Relaxed structures from a DFT study of an adlayer of SiCl on Si-terminated HfSi(210) (axes b < c < a)

They can include metastable forms and reference structures, such as a clean host or a free molecule. Learned potentials proposed many of the starting structures, and made any amorphous part.

A slab (Cl5Hf24Si29), relaxed in rev-vdW-DF2 with the first 20 atoms held:
58
Lattice="11.48 0 0 -4.7718 9.3161 0 0 0 25" pbc="T T F"
Si 0.788 1.233 6
Si 4.815 4.577 6
Si -1.598 5.891 6
Si 2.429 9.235 6
Hf 9.566 1.217 6.156
Hf 3.223 2.393 6.156
Hf 7.18 5.875 6.156
Hf 0.837 7.051 6.156
Hf 6.514 2.595 6.669
Hf 0.172 3.771 6.669
Hf 4.129 7.253 6.669
Hf -2.214 8.428 6.669
Si 4.923 0.411 6.825
Si 8.95 3.754 6.825
Si 2.537 5.069 6.825
Si 6.564 8.412 6.825
Si 2.329 3.303 8.543
Si 7.395 4.618 8.543
Si -0.057 7.961 8.543
Si 5.009 9.276 8.543
Hf -1.644 5.762 8.742
Hf 2.309 9.268 8.747
Hf 0.748 1.113 8.764
Hf 4.689 4.604 8.759
Hf 4.039 1.337 9.228
Hf 9.163 2.485 9.223
Hf 1.641 5.998 9.218
Hf 6.788 7.134 9.24
Si 6.46 2.511 9.386
Si 0.063 3.763 9.382
Si 4.08 7.17 9.387
Si -2.312 8.418 9.369
Hf 2.208 3.329 11.241
Hf 7.396 4.533 11.184
Hf -0.111 7.987 11.162
Hf 5.029 9.184 11.189
Si -0.184 2.083 11.257
Si 4.999 3.328 11.29
Si -2.524 6.74 11.252
Si 2.644 8.007 11.271
Hf 1.595 0.099 11.73
Hf 6.745 1.217 11.784
Hf -0.827 4.757 11.808
Hf 4.389 5.872 11.785
Si 3.984 1.258 11.918
Si 1.612 5.885 11.874
Si 9.062 2.521 12.029
Si 6.716 7.197 12.06
Si -0.026 9.048 13.63
Si 1.758 2.262 13.779
Si 2.319 4.63 13.811
Si 0.786 6.673 14.047
Cl -1.107 5.46 14.276
Cl 4.381 5.509 14.33
Si 2.636 0.228 14.367
Cl 6.649 0.799 14.355
Cl -0.06 2.304 14.891
Cl -2.776 8.698 16.161

A slab (Cl5Hf24Si29), relaxed in rev-vdW-DF2 with the first 20 atoms held:
58
Lattice="11.48 0 0 -4.7718 9.3161 0 0 0 25" pbc="T T F"
Si 0.788 1.233 6
Si 4.815 4.577 6
Si -1.598 5.891 6
Si 2.429 9.235 6
Hf 9.566 1.217 6.156
Hf 3.223 2.393 6.156
Hf 7.18 5.875 6.156
Hf 0.837 7.051 6.156
Hf 6.514 2.595 6.669
Hf 0.172 3.771 6.669
Hf 4.129 7.253 6.669
Hf -2.214 8.428 6.669
Si 4.923 0.411 6.825
Si 8.95 3.754 6.825
Si 2.537 5.069 6.825
Si 6.564 8.412 6.825
Si 2.329 3.303 8.543
Si 7.395 4.618 8.543
Si -0.057 7.961 8.543
Si 5.009 9.276 8.543
Hf -1.663 5.767 8.745
Hf 2.307 9.295 8.701
Hf 0.74 1.105 8.759
Hf 4.697 4.582 8.775
Hf 4.027 1.33 9.248
Hf 9.183 2.485 9.227
Hf 1.626 5.988 9.212
Hf 6.816 7.146 9.234
Si 0.066 3.762 9.334
Si 4.107 7.137 9.326
Si -2.322 8.429 9.375
Si 6.485 2.491 9.457
Si 2.56 7.926 10.958
Hf -0.134 7.956 11.147
Hf 2.212 3.394 11.231
Hf 4.964 9.176 11.214
Si -0.159 2.083 11.266
Si 4.934 3.275 11.258
Hf 7.367 4.552 11.277
Si -2.528 6.758 11.328
Hf -0.832 4.733 11.604
Hf 4.309 5.925 11.697
Hf 1.607 0.116 11.77
Hf 6.875 1.094 11.896
Si 4.152 1.065 12.034
Si 9.116 2.584 12.027
Si 1.542 5.871 12.016
Si 6.69 7.204 12.024
Si 1.461 7.871 13.428
Si 3.757 8.279 13.415
Si 2.819 2.12 13.536
Si 6.091 3.888 13.501
Si 3.734 4.298 13.809
Cl 1.524 0.56 14.399
Cl 6.597 1.745 14.378
Cl 0.423 7.764 15.235
Cl 4.53 8.588 15.341
Cl 3.03 4.976 15.665

A slab (Cl6Hf24Si30), relaxed in rev-vdW-DF2 with the first 20 atoms held:
60
Lattice="11.48 0 0 -4.7718 9.3161 0 0 0 25" pbc="T T F"
Si 0.788 1.233 6
Si 4.815 4.577 6
Si -1.598 5.891 6
Si 2.429 9.235 6
Hf 9.566 1.217 6.156
Hf 3.223 2.393 6.156
Hf 7.18 5.875 6.156
Hf 0.837 7.051 6.156
Hf 6.514 2.595 6.669
Hf 0.172 3.771 6.669
Hf 4.129 7.253 6.669
Hf -2.214 8.428 6.669
Si 4.923 0.411 6.825
Si 8.95 3.754 6.825
Si 2.537 5.069 6.825
Si 6.564 8.412 6.825
Si 2.329 3.303 8.543
Si 7.395 4.618 8.543
Si -0.057 7.961 8.543
Si 5.009 9.276 8.543
Hf 4.684 4.591 8.748
Hf 2.305 9.295 8.696
Hf 0.745 1.107 8.767
Hf -1.664 5.761 8.763
Hf 9.168 2.487 9.245
Hf 1.622 5.974 9.216
Hf 6.814 7.137 9.24
Hf 4.025 1.33 9.256
Si 0.065 3.751 9.349
Si 4.102 7.137 9.31
Si 6.465 2.51 9.395
Si -2.32 8.425 9.377
Si 2.563 7.904 10.954
Hf -0.144 7.957 11.146
Si 4.965 3.256 11.208
Hf 4.97 9.179 11.209
Si -0.129 2.08 11.293
Hf 2.238 3.404 11.254
Hf 7.336 4.559 11.293
Si -2.522 6.748 11.365
Hf -0.804 4.735 11.624
Hf 6.869 1.096 11.706
Hf 4.355 5.92 11.69
Hf 1.65 0.129 11.78
Si 9.087 2.594 11.998
Si 1.571 5.92 12.048
Si 6.71 7.263 12.002
Si 4.206 1.083 12.079
Si 1.372 8.075 13.413
Si 3.684 8.377 13.416
Si 2.841 2.074 13.597
Si 7.124 2.769 13.723
Si 5.874 4.789 13.734
Si 3.495 4.306 13.769
Cl 1.513 0.498 14.392
Cl 0.389 8.1 15.251
Cl 4.367 8.772 15.349
Cl 8.298 2.918 15.447
Cl 6.349 5.872 15.446
Cl 2.609 5.099 15.481

A slab (Cl6Hf24Si30), relaxed in rev-vdW-DF2 with the first 20 atoms held:
60
Lattice="11.48 0 0 -4.7718 9.3161 0 0 0 25" pbc="T T F"
Si 0.788 1.233 6
Si 4.815 4.577 6
Si -1.598 5.891 6
Si 2.429 9.235 6
Hf 9.566 1.217 6.156
Hf 3.223 2.393 6.156
Hf 7.18 5.875 6.156
Hf 0.837 7.051 6.156
Hf 6.514 2.595 6.669
Hf 0.172 3.771 6.669
Hf 4.129 7.253 6.669
Hf -2.214 8.428 6.669
Si 4.923 0.411 6.825
Si 8.95 3.754 6.825
Si 2.537 5.069 6.825
Si 6.564 8.412 6.825
Si 2.329 3.303 8.543
Si 7.395 4.618 8.543
Si -0.057 7.961 8.543
Si 5.009 9.276 8.543
Hf 4.684 4.6 8.725
Hf 2.3 9.279 8.702
Hf 0.747 1.104 8.766
Hf -1.664 5.757 8.761
Hf 4.012 1.326 9.238
Hf 9.169 2.478 9.242
Hf 1.631 5.977 9.219
Hf 6.802 7.14 9.235
Si 6.451 2.508 9.348
Si 0.06 3.753 9.348
Si 4.097 7.146 9.333
Si -2.323 8.418 9.379
Si 2.573 7.946 11.018
Si 4.963 3.229 11.159
Hf 2.228 3.399 11.246
Hf -0.141 7.953 11.168
Si -0.133 2.087 11.283
Hf 7.328 4.54 11.273
Hf 4.994 9.201 11.293
Si -2.52 6.735 11.37
Hf 6.815 1.151 11.618
Hf -0.808 4.725 11.633
Hf 4.353 5.839 11.658
Hf 1.632 0.115 11.766
Si 4.166 1.09 12.027
Si 9.053 2.573 12.01
Si 1.545 5.936 12.031
Si 6.701 7.219 11.976
Si 3.567 7.692 13.393
Si 1.316 8.364 13.456
Si 2.841 2.068 13.575
Si 7.088 2.716 13.689
Si 5.861 4.746 13.714
Si 3.475 4.295 13.768
Cl 4.931 9.176 14.189
Cl 1.568 0.491 14.41
Cl 6.306 5.888 15.409
Cl 0.456 8.512 15.356
Cl 8.153 2.773 15.493
Cl 2.561 5.09 15.477

A slab (Cl7Hf24Si31), relaxed in rev-vdW-DF2 with the first 20 atoms held:
62
Lattice="11.48 0 0 -4.7718 9.3161 0 0 0 25" pbc="T T F"
Si 0.788 1.233 6
Si 4.815 4.577 6
Si -1.598 5.891 6
Si 2.429 9.235 6
Hf 9.566 1.217 6.156
Hf 3.223 2.393 6.156
Hf 7.18 5.875 6.156
Hf 0.837 7.051 6.156
Hf 6.514 2.595 6.669
Hf 0.172 3.771 6.669
Hf 4.129 7.253 6.669
Hf -2.214 8.428 6.669
Si 4.923 0.411 6.825
Si 8.95 3.754 6.825
Si 2.537 5.069 6.825
Si 6.564 8.412 6.825
Si 2.329 3.303 8.543
Si 7.395 4.618 8.543
Si -0.057 7.961 8.543
Si 5.009 9.276 8.543
Hf 4.688 4.598 8.734
Hf 2.304 9.263 8.714
Hf 0.742 1.103 8.764
Hf -1.65 5.761 8.772
Hf 4.013 1.337 9.22
Hf 9.168 2.484 9.246
Hf 1.624 5.976 9.231
Hf 6.797 7.144 9.226
Si 6.458 2.503 9.348
Si 0.061 3.748 9.379
Si 4.093 7.152 9.35
Si -2.32 8.418 9.366
Si 2.557 7.917 11.07
Si 4.985 3.241 11.162
Hf 2.258 3.302 11.204
Hf -0.16 7.958 11.182
Si -0.132 2.086 11.283
Hf 7.341 4.542 11.262
Si -2.541 6.736 11.277
Hf 4.994 9.201 11.3
Hf 6.803 1.135 11.633
Hf 4.423 5.852 11.681
Hf 1.636 0.117 11.76
Hf -0.786 4.76 11.763
Si 4.162 1.117 11.988
Si 9.058 2.568 11.991
Si 1.738 5.779 11.994
Si 6.726 7.237 11.976
Si 3.573 7.734 13.446
Si 0.292 6.731 13.503
Si 2.828 2.038 13.569
Si 7.151 2.737 13.669
Si 5.901 4.736 13.717
Si 1.402 8.82 13.739
Si 3.528 4.242 13.754
Cl 5.014 9.221 14.136
Cl 1.616 0.41 14.415
Cl -0.902 5.127 14.403
Cl 6.346 5.87 15.419
Cl 8.231 2.767 15.464
Cl 2.648 5.026 15.493
Cl 5.528 0.165 15.626

A slab (Cl7Hf24Si31), relaxed in rev-vdW-DF2 with the first 20 atoms held:
62
Lattice="11.48 0 0 -4.7718 9.3161 0 0 0 25" pbc="T T F"
Si 0.788 1.233 6
Si 4.815 4.577 6
Si -1.598 5.891 6
Si 2.429 9.235 6
Hf 9.566 1.217 6.156
Hf 3.223 2.393 6.156
Hf 7.18 5.875 6.156
Hf 0.837 7.051 6.156
Hf 6.514 2.595 6.669
Hf 0.172 3.771 6.669
Hf 4.129 7.253 6.669
Hf -2.214 8.428 6.669
Si 4.923 0.411 6.825
Si 8.95 3.754 6.825
Si 2.537 5.069 6.825
Si 6.564 8.412 6.825
Si 2.329 3.303 8.543
Si 7.395 4.618 8.543
Si -0.057 7.961 8.543
Si 5.009 9.276 8.543
Hf 4.694 4.59 8.74
Hf 2.308 9.287 8.699
Hf 0.743 1.107 8.758
Hf -1.655 5.759 8.764
Hf 4.022 1.329 9.238
Hf 9.178 2.494 9.228
Hf 1.625 5.971 9.239
Hf 6.82 7.141 9.233
Si 4.102 7.129 9.314
Si 6.471 2.494 9.411
Si 0.066 3.768 9.395
Si -2.317 8.428 9.376
Si 2.578 7.919 10.969
Si 4.959 3.269 11.177
Hf 2.256 3.363 11.245
Hf -0.132 7.971 11.163
Hf 4.983 9.132 11.21
Si -0.101 2.064 11.278
Hf 7.341 4.557 11.255
Si -2.519 6.761 11.314
Hf 4.389 5.916 11.713
Hf 1.632 0.118 11.802
Hf 6.806 1.098 11.787
Hf -0.856 4.7 11.822
Si 9.108 2.427 11.903
Si 4.125 1.119 12.033
Si 1.594 5.896 12.036
Si 6.729 7.241 12
Si 1.417 8.014 13.431
Si 3.71 8.46 13.442
Si 8.359 3.753 13.662
Si 3.215 4.422 13.673
Si 5.854 4.559 13.709
Si 3.03 2.058 13.813
Cl 1.417 0.566 14.341
Si 6.507 2.341 14.264
Cl -1.117 4.831 14.36
Cl 0.354 7.973 15.218
Cl 6.28 5.824 15.346
Cl 4.372 8.97 15.364
Cl 2.507 5.104 15.506
Cl 6.182 1.848 16.252

A slab (Cl7Hf24Si31), relaxed in rev-vdW-DF2 with the first 20 atoms held:
62
Lattice="11.48 0 0 -4.7718 9.3161 0 0 0 25" pbc="T T F"
Si 0.788 1.233 6
Si 4.815 4.577 6
Si -1.598 5.891 6
Si 2.429 9.235 6
Hf 9.566 1.217 6.156
Hf 3.223 2.393 6.156
Hf 7.18 5.875 6.156
Hf 0.837 7.051 6.156
Hf 6.514 2.595 6.669
Hf 0.172 3.771 6.669
Hf 4.129 7.253 6.669
Hf -2.214 8.428 6.669
Si 4.923 0.411 6.825
Si 8.95 3.754 6.825
Si 2.537 5.069 6.825
Si 6.564 8.412 6.825
Si 2.329 3.303 8.543
Si 7.395 4.618 8.543
Si -0.057 7.961 8.543
Si 5.009 9.276 8.543
Hf 4.694 4.591 8.74
Hf 2.308 9.287 8.699
Hf 0.742 1.107 8.758
Hf -1.655 5.759 8.764
Hf 4.022 1.329 9.237
Hf 9.178 2.494 9.229
Hf 1.625 5.971 9.239
Hf 6.819 7.141 9.232
Si 4.102 7.13 9.314
Si 6.471 2.494 9.411
Si 0.066 3.767 9.395
Si -2.317 8.428 9.376
Si 2.578 7.919 10.968
Si 4.958 3.27 11.177
Hf 2.257 3.362 11.246
Hf -0.132 7.971 11.164
Hf 4.982 9.132 11.21
Si -0.101 2.064 11.278
Hf 7.34 4.558 11.255
Si -2.519 6.761 11.313
Hf 4.389 5.916 11.713
Hf 1.63 0.117 11.802
Hf 6.805 1.097 11.787
Hf -0.857 4.699 11.82
Si 9.107 2.427 11.904
Si 4.121 1.12 12.03
Si 1.594 5.896 12.036
Si 6.728 7.24 12
Si 1.419 8.013 13.43
Si 3.712 8.461 13.443
Si 8.364 3.759 13.661
Si 3.21 4.42 13.671
Si 5.849 4.556 13.711
Si 3.047 2.053 13.827
Cl 1.418 0.568 14.337
Si 6.516 2.343 14.264
Cl -1.122 4.832 14.362
Cl 0.353 7.975 15.216
Cl 6.276 5.823 15.348
Cl 4.374 8.966 15.366
Cl 2.502 5.106 15.504
Cl 6.194 1.849 16.253

A slab (Cl8Hf24Si32), relaxed in rev-vdW-DF2 with the first 20 atoms held:
64
Lattice="11.48 0 0 -4.7718 9.3161 0 0 0 25" pbc="T T F"
Si 0.788 1.233 6
Si 4.815 4.577 6
Si -1.598 5.891 6
Si 2.429 9.235 6
Hf 9.566 1.217 6.156
Hf 3.223 2.393 6.156
Hf 7.18 5.875 6.156
Hf 0.837 7.051 6.156
Hf 6.514 2.595 6.669
Hf 0.172 3.771 6.669
Hf 4.129 7.253 6.669
Hf -2.214 8.428 6.669
Si 4.923 0.411 6.825
Si 8.95 3.754 6.825
Si 2.537 5.069 6.825
Si 6.564 8.412 6.825
Si 2.329 3.303 8.543
Si 7.395 4.618 8.543
Si -0.057 7.961 8.543
Si 5.009 9.276 8.543
Hf 4.688 4.604 8.733
Hf 2.3 9.288 8.695
Hf 0.739 1.106 8.758
Hf -1.643 5.758 8.751
Hf 4.011 1.34 9.196
Hf 9.174 2.486 9.24
Hf 1.635 5.979 9.26
Si 4.093 7.142 9.339
Hf 6.801 7.141 9.29
Si 6.448 2.508 9.358
Si 0.064 3.764 9.39
Si -2.321 8.421 9.379
Si 2.592 7.987 11.003
Si 4.976 3.297 11.165
Hf 2.228 3.359 11.239
Hf 7.37 4.531 11.204
Hf -0.12 8 11.168
Si -0.097 2.083 11.27
Si -2.484 6.766 11.255
Hf 4.981 9.153 11.295
Hf 6.713 1.16 11.691
Hf 1.64 0.117 11.792
Hf -0.839 4.728 11.794
Hf 4.337 5.907 11.761
Si 4.07 1.195 11.92
Si 9.055 2.467 11.896
Si 1.551 5.959 12.043
Si 6.757 7.263 12.099
Si 6.226 5.435 13.537
Si 1.49 8.229 13.459
Si 2.913 4.47 13.644
Si 3.83 7.857 13.641
Si 8.191 3.856 13.653
Si 9.366 0.947 13.83
Si 3.234 2.091 13.863
Cl 1.899 0.248 14.299
Cl -1.413 4.975 14.328
Si 7.286 1.816 14.357
Cl -0.742 1.657 15.248
Cl 0.3 8.096 15.169
Cl 2.109 4.997 15.487
Cl 6.649 5.543 15.587
Cl 4.297 7.813 15.715
Cl 6.618 1.721 16.318

A slab (Cl8Hf24Si32), relaxed in rev-vdW-DF2 with the first 20 atoms held:
64
Lattice="11.48 0 0 -4.7718 9.3161 0 0 0 25" pbc="T T F"
Si 0.788 1.233 6
Si 4.815 4.577 6
Si -1.598 5.891 6
Si 2.429 9.235 6
Hf 9.566 1.217 6.156
Hf 3.223 2.393 6.156
Hf 7.18 5.875 6.156
Hf 0.837 7.051 6.156
Hf 6.514 2.595 6.669
Hf 0.172 3.771 6.669
Hf 4.129 7.253 6.669
Hf -2.214 8.428 6.669
Si 4.923 0.411 6.825
Si 8.95 3.754 6.825
Si 2.537 5.069 6.825
Si 6.564 8.412 6.825
Si 2.329 3.303 8.543
Si 7.395 4.618 8.543
Si -0.057 7.961 8.543
Si 5.009 9.276 8.543
Hf 4.686 4.597 8.736
Hf -1.626 5.751 8.738
Hf 2.299 9.288 8.706
Hf 0.738 1.127 8.76
Hf 4.016 1.353 9.184
Hf 9.16 2.485 9.225
Hf 1.648 5.968 9.245
Hf 6.813 7.156 9.242
Si 4.099 7.145 9.317
Si -2.319 8.449 9.344
Si 6.469 2.49 9.414
Si 0.061 3.767 9.425
Si 2.572 7.939 10.978
Si -2.577 6.638 11.075
Si 4.939 3.317 11.159
Hf 2.256 3.394 11.21
Hf 5.002 9.169 11.207
Si -0.118 2.08 11.288
Hf 7.318 4.505 11.304
Hf -0.175 7.934 11.299
Hf 1.626 0.125 11.747
Hf 4.433 5.955 11.713
Hf 6.759 1.105 11.843
Si 4.071 1.189 11.872
Si 9.072 2.487 11.921
Hf -0.827 4.731 11.928
Si 1.636 5.921 12.039
Si 6.793 7.259 12.07
Si -1.905 7.552 13.245
Si 3.74 8.419 13.409
Si 1.424 8.016 13.506
Si 3.188 4.573 13.616
Si 2.941 2.181 13.671
Si 5.815 4.53 13.708
Si 7.778 3.092 13.798
Si 5.416 2.155 14.158
Cl -0.588 4.421 14.271
Cl 1.283 1.048 14.432
Cl -2.462 7.065 15.157
Cl 4.456 8.96 15.306
Cl 6.023 5.614 15.483
Cl 0.84 7.788 15.48
Cl 2.611 4.918 15.569
Cl 5.454 1.797 16.212

A slab (Cl10Hf24Si34), relaxed in rev-vdW-DF2 with the first 20 atoms held:
68
Lattice="11.48 0 0 -4.7718 9.3161 0 0 0 25" pbc="T T F"
Si 0.788 1.233 6
Si 4.815 4.577 6
Si -1.598 5.891 6
Si 2.429 9.235 6
Hf 9.566 1.217 6.156
Hf 3.223 2.393 6.156
Hf 7.18 5.875 6.156
Hf 0.837 7.051 6.156
Hf 6.514 2.595 6.669
Hf 0.172 3.771 6.669
Hf 4.129 7.253 6.669
Hf -2.214 8.428 6.669
Si 4.923 0.411 6.825
Si 8.95 3.754 6.825
Si 2.537 5.069 6.825
Si 6.564 8.412 6.825
Si 2.329 3.303 8.543
Si 7.395 4.618 8.543
Si -0.057 7.961 8.543
Si 5.009 9.276 8.543
Hf 0.75 1.101 8.748
Hf -1.645 5.759 8.736
Hf 2.311 9.292 8.699
Hf 4.687 4.578 8.775
Hf 4.021 1.342 9.2
Hf 9.182 2.496 9.225
Hf 6.795 7.121 9.243
Si 0.066 3.767 9.349
Hf 1.631 5.989 9.267
Si 4.092 7.122 9.361
Si -2.321 8.412 9.355
Si 6.476 2.482 9.481
Si 2.565 8.014 11.012
Si -0.133 2.103 11.178
Hf 2.217 3.337 11.236
Hf 7.398 4.549 11.18
Si -2.481 6.749 11.232
Hf -0.14 7.998 11.166
Si 4.989 3.346 11.292
Hf 4.989 9.168 11.31
Hf 1.627 0.095 11.72
Hf -0.837 4.725 11.719
Hf 4.334 5.938 11.823
Si 4.053 1.2 11.886
Si 9.038 2.473 11.878
Si 1.567 5.93 12.023
Si 6.731 7.236 11.987
Hf 6.691 1.088 12.181
Si 1.276 8.011 13.494
Si 3.662 8.155 13.463
Si 2.6 1.964 13.615
Si 8.424 3.993 13.637
Si 9.957 1.066 13.727
Si 2.693 4.433 13.675
Si 6.649 5.65 13.741
Cl -1.239 5.092 14.242
Cl -2.687 9.127 14.208
Si 5.005 1.938 14.291
Si 7.99 1.941 14.605
Si 4.91 4.334 14.577
Cl -0.019 1.967 14.988
Cl 0.511 7.664 15.384
Cl 1.701 4.717 15.479
Cl 7.46 6.561 15.451
Cl 4.239 8.069 15.522
Cl 4.641 1.359 16.276
Cl 4.82 4.789 16.594
Cl 7.9 2.017 16.678

A slab (Cl10Hf24Si34), relaxed in rev-vdW-DF2 with the first 20 atoms held:
68
Lattice="11.48 0 0 -4.7718 9.3161 0 0 0 25" pbc="T T F"
Si 0.788 1.233 6
Si 4.815 4.577 6
Si -1.598 5.891 6
Si 2.429 9.235 6
Hf 9.566 1.217 6.156
Hf 3.223 2.393 6.156
Hf 7.18 5.875 6.156
Hf 0.837 7.051 6.156
Hf 6.514 2.595 6.669
Hf 0.172 3.771 6.669
Hf 4.129 7.253 6.669
Hf -2.214 8.428 6.669
Si 4.923 0.411 6.825
Si 8.95 3.754 6.825
Si 2.537 5.069 6.825
Si 6.564 8.412 6.825
Si 2.329 3.303 8.543
Si 7.395 4.618 8.543
Si -0.057 7.961 8.543
Si 5.009 9.276 8.543
Hf 0.727 1.112 8.746
Hf 4.686 4.597 8.742
Hf -1.645 5.755 8.729
Hf 2.3 9.284 8.718
Hf 4.036 1.344 9.232
Hf 9.186 2.49 9.223
Hf 1.65 5.977 9.232
Hf 6.815 7.147 9.224
Si 0.073 3.771 9.342
Si 4.11 7.129 9.335
Si -2.317 8.454 9.339
Si 6.484 2.486 9.401
Si 2.593 7.93 11.003
Si 4.991 3.265 11.149
Si -2.554 6.719 11.085
Si -0.162 2.151 11.193
Hf -0.149 7.954 11.238
Hf 2.236 3.389 11.255
Hf 5.004 9.143 11.332
Hf 7.369 4.549 11.351
Hf 1.579 0.168 11.66
Hf -0.769 4.766 11.698
Hf 4.431 5.869 11.719
Hf 6.74 1.092 11.818
Si 4.085 1.206 11.991
Si 9.055 2.464 11.952
Si 1.658 5.932 12.025
Si 6.792 7.224 12.049
Si -1.922 7.84 13.25
Si 3.709 7.879 13.544
Si 1.33 8.071 13.488
Si 2.433 1.867 13.565
Si 3.403 4.184 13.613
Si 8.685 4.161 13.672
Si 10.053 0.659 13.838
Si 5.89 4.254 13.792
Cl -0.513 4.551 14.169
Si 6.443 1.954 14.409
Si 8.719 2.225 14.968
Cl -2.546 6.91 15.004
Cl 0.042 0.182 15.23
Cl 2.609 4.853 15.413
Cl 0.627 7.744 15.417
Cl 2.826 1.519 15.563
Cl 6.139 5.3 15.608
Cl 3.981 7.948 15.658
Cl 5.841 1.575 16.375
Cl 9.296 2.591 16.919

A slab (Cl10Hf24Si34), relaxed in rev-vdW-DF2 with the first 20 atoms held:
68
Lattice="11.48 0 0 -4.7718 9.3161 0 0 0 25" pbc="T T F"
Si 0.788 1.233 6
Si 4.815 4.577 6
Si -1.598 5.891 6
Si 2.429 9.235 6
Hf 9.566 1.217 6.156
Hf 3.223 2.393 6.156
Hf 7.18 5.875 6.156
Hf 0.837 7.051 6.156
Hf 6.514 2.595 6.669
Hf 0.172 3.771 6.669
Hf 4.129 7.253 6.669
Hf -2.214 8.428 6.669
Si 4.923 0.411 6.825
Si 8.95 3.754 6.825
Si 2.537 5.069 6.825
Si 6.564 8.412 6.825
Si 2.329 3.303 8.543
Si 7.395 4.618 8.543
Si -0.057 7.961 8.543
Si 5.009 9.276 8.543
Hf 0.759 1.092 8.748
Hf 4.688 4.594 8.729
Hf -1.646 5.761 8.726
Hf 2.298 9.28 8.707
Hf 4.032 1.339 9.238
Hf 9.182 2.501 9.193
Hf 6.819 7.131 9.197
Si 0.068 3.798 9.339
Hf 1.646 5.989 9.252
Si 4.105 7.142 9.331
Si -2.304 8.412 9.368
Si 6.504 2.463 9.454
Si 2.555 7.964 11.009
Si -0.143 2.164 11.094
Si 4.992 3.318 11.123
Hf 2.236 3.406 11.232
Si -2.5 6.707 11.212
Hf 7.399 4.508 11.277
Hf -0.166 7.999 11.29
Hf 5.027 9.11 11.363
Hf 1.575 0.126 11.669
Hf 4.426 5.921 11.704
Hf -0.789 4.721 11.772
Si 9.127 2.465 11.868
Si 6.799 7.091 11.928
Si 4.1 1.269 12.009
Si 1.655 5.934 12.064
Hf 6.886 1.064 12.195
Cl 11.236 0.301 13.511
Si 2.329 2.064 13.527
Si 3.609 8.109 13.504
Si 3.325 4.336 13.573
Si 1.223 7.92 13.589
Si 8.516 3.947 13.657
Si 5.838 4.35 13.662
Si -1.575 8.456 13.661
Si 5.465 2.013 14.278
Cl -0.692 4.634 14.254
Si 8.273 1.83 14.696
Cl -2.647 7.153 14.926
Si 3.596 0.961 15.107
Cl 2.679 4.726 15.511
Cl 6.189 5.286 15.517
Cl 4.246 7.985 15.495
Cl 0.831 7.582 15.632
Cl 9.952 1.784 15.954
Cl 6.817 2.017 16.358
Cl 3.134 0.951 17.107

A slab (Cl10Hf24Si34), relaxed in rev-vdW-DF2 with the first 20 atoms held:
68
Lattice="11.48 0 0 -4.7718 9.3161 0 0 0 25" pbc="T T F"
Si 0.788 1.233 6
Si 4.815 4.577 6
Si -1.598 5.891 6
Si 2.429 9.235 6
Hf 9.566 1.217 6.156
Hf 3.223 2.393 6.156
Hf 7.18 5.875 6.156
Hf 0.837 7.051 6.156
Hf 6.514 2.595 6.669
Hf 0.172 3.771 6.669
Hf 4.129 7.253 6.669
Hf -2.214 8.428 6.669
Si 4.923 0.411 6.825
Si 8.95 3.754 6.825
Si 2.537 5.069 6.825
Si 6.564 8.412 6.825
Si 2.329 3.303 8.543
Si 7.395 4.618 8.543
Si -0.057 7.961 8.543
Si 5.009 9.276 8.543
Hf 4.687 4.604 8.737
Hf -1.63 5.75 8.732
Hf 2.29 9.284 8.718
Hf 0.739 1.119 8.752
Hf 4.011 1.353 9.202
Hf 9.166 2.463 9.218
Hf 1.653 5.978 9.234
Si 4.086 7.147 9.318
Hf 6.795 7.168 9.251
Si -2.319 8.445 9.344
Si 6.458 2.502 9.392
Si 0.058 3.77 9.395
Si -2.625 6.62 11.049
Si 2.598 7.98 11.027
Si 4.905 3.289 11.141
Si -0.081 2.087 11.226
Hf 2.221 3.391 11.199
Hf -0.18 7.952 11.306
Hf 5.021 9.149 11.272
Hf 7.241 4.477 11.389
Hf 1.621 0.067 11.727
Hf 4.41 5.943 11.698
Hf 6.727 1.156 11.776
Si 4.076 1.21 11.947
Si 9.106 2.542 11.873
Hf -0.804 4.775 11.863
Si 1.618 5.955 11.966
Si 6.765 7.217 12.087
Si -1.797 7.322 13.207
Si 1.44 8.27 13.549
Si 9.359 0.971 13.613
Si 2.692 2.224 13.571
Si 2.968 4.716 13.56
Si 3.799 7.875 13.64
Si 7.661 3.137 13.68
Si 5.507 4.5 13.824
Cl -0.629 4.487 14.209
Cl 1.467 0.652 14.365
Si 6.434 1.335 14.579
Si 4.51 2.549 14.964
Cl -2.69 6.877 15.005
Cl 10.178 1.588 15.403
Cl 0.46 7.916 15.4
Cl 2.283 5.128 15.46
Cl 4.443 7.785 15.633
Cl 6.136 5.226 15.706
Cl 7.165 1.011 16.501
Cl 4.015 2.686 16.966
